Relaxed structures: Fdd2 PtF4(110) on P-3m1 SnSe2(0001)

2 cells of PtF4(110) on 6 of SnSe2(0001), with [1-10] along [1-100]; the film is strained by +3.9% and −0.3% in the plane and −0.4% along its normal. The learned potential PET-MAD placed the film on the substrate, for up to three pairs of terminations. DFT then relaxed up to 6 Å on each side of the interface, with the rest of the substrate held and the rest of the film rigid, and the same atoms of each slab alone.

The interface (96 F, 24 Pt, 48 Se and 24 Sn atoms), relaxed in r2SCAN+rVV10:
192
Lattice="0 6.6416 0 -11.5035 0 0 0 0 57.6" pbc="T T F"
Se -9.579 1.112 6.636
Se -5.744 1.112 6.636
Se -1.91 1.112 6.636
Se -11.496 4.433 6.636
Se -7.662 4.433 6.636
Se -3.827 4.433 6.636
Sn -11.496 0.003 8.204
Sn -7.661 0.003 8.204
Sn -3.827 0.003 8.204
Sn -9.578 3.324 8.204
Sn -5.744 3.324 8.204
Sn -1.909 3.324 8.204
Se -11.499 2.217 9.777
Se -7.664 2.217 9.777
Se -3.83 2.217 9.777
Se -9.581 5.537 9.777
Se -5.747 5.537 9.777
Se -1.912 5.537 9.777
Se -9.586 1.107 12.81
Se -5.752 1.107 12.81
Se -1.917 1.107 12.81
Se -7.669 4.428 12.81
Se -3.835 4.428 12.81
Se 0 4.428 12.81
Sn -7.669 0 14.386
Sn -3.835 0 14.386
Sn 0 0 14.386
Sn -9.586 3.321 14.386
Sn -5.752 3.321 14.386
Sn -1.917 3.321 14.386
Se -7.669 2.214 15.961
Se -3.835 2.214 15.961
Se 0 2.214 15.961
Se -9.586 5.535 15.961
Se -5.752 5.535 15.961
Se -1.917 5.535 15.961
Se -9.586 1.107 19.03
Se -5.752 1.107 19.03
Se -1.917 1.107 19.03
Se -7.669 4.428 19.03
Se -3.835 4.428 19.03
Se 0 4.428 19.03
Sn -7.669 0 20.606
Sn -3.835 0 20.606
Sn 0 0 20.606
Sn -9.586 3.321 20.606
Sn -5.752 3.321 20.606
Sn -1.917 3.321 20.606
Se -7.669 2.214 22.181
Se -3.835 2.214 22.181
Se 0 2.214 22.181
Se -9.586 5.535 22.181
Se -5.752 5.535 22.181
Se -1.917 5.535 22.181
Se -9.562 1.129 25.241
Se -5.718 1.095 25.206
Se -1.889 1.121 25.233
Se -11.469 4.441 25.212
Se -7.66 4.467 25.202
Se -3.792 4.481 25.206
Sn -5.727 3.353 26.739
Sn -11.475 0.014 26.819
Sn -7.635 0.021 26.823
Sn -3.805 0.028 26.833
Sn -9.561 3.345 26.82
Sn -1.877 3.346 26.802
Se -7.592 2.255 28.346
Se -3.837 2.283 28.337
Se -11.482 2.234 28.405
Se -9.566 5.53 28.377
Se -5.726 5.547 28.387
Se -1.87 5.542 28.378
F -3.158 0.591 30.469
F -8.949 0.843 30.489
F -2.888 3.51 30.818
F -8.669 3.765 30.825
F -4.565 5.676 32.096
F -1.79 5.659 32.134
F -10.339 5.827 32.08
F -7.571 5.822 32.145
Pt -3.279 0.388 32.349
Pt -9.065 0.545 32.357
Pt -1.876 3.711 32.388
Pt -7.661 3.871 32.403
F -4.554 1.769 32.479
F -10.348 1.917 32.509
F -1.792 1.757 32.586
F -7.582 1.915 32.591
F -6.162 3.995 33.778
F -3.054 4.001 33.832
F -0.399 3.957 33.772
F -8.825 4.093 33.876
F -9.051 0.199 34.334
F -6.048 0.178 34.345
F -3.306 0.15 34.339
F -0.294 0.192 34.344
F -10.46 2.322 35.467
F -7.497 2.335 35.477
F -4.732 2.313 35.457
F -1.722 2.32 35.478
Pt -10.519 0.373 35.712
Pt -4.769 0.362 35.713
Pt -6.218 3.687 35.719
Pt -0.453 3.681 35.717
F -4.716 5.05 35.946
F -1.721 5.044 35.949
F -10.466 5.059 35.935
F -7.479 5.055 35.968
F -9.033 0.562 37.071
F -5.998 0.582 37.119
F -3.281 0.562 37.071
F -0.246 0.582 37.119
F -8.886 3.387 37.603
F -3.134 3.387 37.603
F -6.153 3.383 37.651
F -0.401 3.383 37.651
F -10.31 5.469 38.761
F -7.589 5.53 38.773
F -4.558 5.469 38.761
F -1.838 5.53 38.773
Pt -9.089 0.248 39.018
Pt -3.337 0.248 39.018
Pt -7.65 3.571 39.015
Pt -1.898 3.571 39.015
F -7.597 1.611 39.264
F -1.845 1.611 39.264
F -10.32 1.653 39.278
F -4.568 1.653 39.278
F -8.874 3.776 40.432
F -6.157 3.755 40.385
F -3.122 3.776 40.432
F -0.405 3.755 40.385
F -6.01 6.581 40.916
F -0.258 6.581 40.916
F -9.029 6.577 40.964
F -3.277 6.577 40.964
F -7.434 2.022 42.075
F -1.682 2.022 42.075
F -10.465 2.083 42.086
F -4.713 2.083 42.086
Pt -10.526 0.123 42.328
Pt -4.774 0.123 42.328
Pt -6.213 3.442 42.332
Pt -0.462 3.442 42.332
F -10.473 4.805 42.577
F -7.444 4.847 42.592
F -4.721 4.805 42.577
F -1.692 4.847 42.592
F -9.033 0.308 43.699
F -5.998 0.329 43.746
F -3.281 0.308 43.699
F -0.246 0.329 43.746
F -8.886 3.133 44.23
F -3.134 3.133 44.23
F -6.153 3.129 44.278
F -0.401 3.129 44.278
F -10.385 5.284 45.384
F -4.633 5.284 45.384
F -7.606 5.263 45.456
F -1.854 5.263 45.456
Pt -9.114 0 45.64
Pt -3.362 0 45.64
Pt -7.654 3.307 45.649
Pt -1.902 3.307 45.649
F -10.38 1.368 45.839
F -4.628 1.368 45.839
F -7.602 1.357 45.879
F -1.85 1.357 45.879
F -8.958 3.466 46.986
F -3.206 3.466 46.986
F -6.212 3.453 47.053
F -0.46 3.453 47.053
F -5.868 6.298 47.514
F -0.116 6.298 47.514
F -9.133 6.372 47.573
F -3.382 6.372 47.573
F -10.511 1.818 48.891
F -7.521 1.828 48.892
F -4.759 1.818 48.891
F -1.769 1.828 48.892
Pt -6.243 3.196 49.065
Pt -0.491 3.196 49.065
Pt -10.576 6.508 49.075
Pt -4.824 6.508 49.075
F -7.519 4.562 49.229
F -1.767 4.562 49.229
F -10.502 4.556 49.272
F -4.75 4.556 49.272
F -11.147 0.015 50.819
F -5.395 0.015 50.819
F -6.186 2.976 50.924
F -0.434 2.976 50.924

The strained slab of Fdd2 PtF4(110) alone (96 F and 24 Pt atoms), relaxed in r2SCAN+rVV10:
120
Lattice="0 6.6416 0 -11.5035 0 0 0 0 33.6" pbc="T T F"
F -8.87 0.727 6.614
F -3.118 0.727 6.614
F -8.577 3.655 6.943
F -2.826 3.655 6.944
F -10.259 5.748 8.255
F -7.501 5.75 8.263
F -4.508 5.748 8.256
F -1.749 5.75 8.263
Pt -8.991 0.477 8.47
Pt -3.24 0.477 8.47
Pt -7.599 3.802 8.505
Pt -1.847 3.802 8.506
F -10.259 1.857 8.643
F -4.506 1.857 8.643
F -7.508 1.85 8.7
F -1.756 1.85 8.699
F -6.117 3.966 9.895
F -0.365 3.967 9.895
F -8.719 4.032 9.971
F -2.967 4.032 9.971
F -9.016 0.177 10.47
F -6.011 0.186 10.474
F -3.264 0.176 10.47
F -0.26 0.186 10.475
F -10.425 2.319 11.589
F -7.442 2.322 11.615
F -4.674 2.319 11.588
F -1.689 2.322 11.615
Pt -10.481 0.368 11.836
Pt -4.729 0.368 11.836
Pt -6.169 3.682 11.844
Pt -0.416 3.682 11.844
F -7.434 5.046 12.091
F -1.681 5.046 12.092
F -10.424 5.053 12.059
F -4.673 5.054 12.058
F -8.996 0.561 13.199
F -5.962 0.581 13.246
F -3.245 0.561 13.199
F -0.21 0.581 13.246
F -8.849 3.386 13.73
F -3.097 3.386 13.73
F -6.116 3.382 13.778
F -0.364 3.382 13.778
F -10.274 5.468 14.888
F -7.553 5.529 14.9
F -4.522 5.468 14.888
F -1.801 5.529 14.9
Pt -9.053 0.247 15.145
Pt -3.301 0.247 15.145
Pt -7.614 3.57 15.142
Pt -1.862 3.57 15.142
F -7.561 1.61 15.391
F -1.809 1.61 15.391
F -10.284 1.652 15.405
F -4.532 1.652 15.405
F -6.12 3.755 16.512
F -0.369 3.755 16.512
F -8.837 3.775 16.56
F -3.086 3.775 16.56
F -5.973 6.58 17.044
F -0.221 6.58 17.044
F -8.992 6.576 17.091
F -3.24 6.576 17.091
F -7.398 2.021 18.202
F -1.646 2.021 18.202
F -10.429 2.081 18.213
F -4.677 2.081 18.213
Pt -10.49 0.122 18.456
Pt -4.738 0.122 18.456
Pt -6.177 3.441 18.459
Pt -0.425 3.441 18.459
F -10.437 4.804 18.704
F -7.408 4.846 18.719
F -4.685 4.804 18.704
F -1.656 4.846 18.719
F -8.996 0.307 19.826
F -3.245 0.307 19.826
F -5.962 0.328 19.873
F -0.21 0.328 19.873
F -8.849 3.132 20.357
F -6.116 3.128 20.405
F -3.097 3.132 20.357
F -0.364 3.128 20.405
F -10.348 5.283 21.511
F -4.597 5.283 21.511
F -7.57 5.262 21.583
F -1.818 5.262 21.583
Pt -7.618 3.306 21.776
Pt -1.866 3.306 21.776
Pt -9.077 6.641 21.768
Pt -3.325 6.641 21.768
F -10.343 1.367 21.966
F -7.566 1.356 22.006
F -4.592 1.367 21.966
F -1.814 1.356 22.006
F -8.921 3.465 23.113
F -3.17 3.465 23.113
F -6.176 3.452 23.18
F -0.424 3.452 23.18
F -5.832 6.297 23.641
F -0.08 6.297 23.641
F -9.097 6.371 23.701
F -3.345 6.371 23.701
F -10.475 1.817 25.019
F -7.484 1.827 25.019
F -4.723 1.817 25.019
F -1.732 1.827 25.019
Pt -6.206 3.195 25.192
Pt -0.455 3.195 25.192
Pt -10.54 6.506 25.202
Pt -4.788 6.506 25.202
F -10.465 4.555 25.399
F -7.482 4.561 25.357
F -4.713 4.555 25.399
F -1.73 4.561 25.357
F -11.11 0.014 26.946
F -5.359 0.014 26.946
F -6.15 2.975 27.051
F -0.398 2.975 27.051
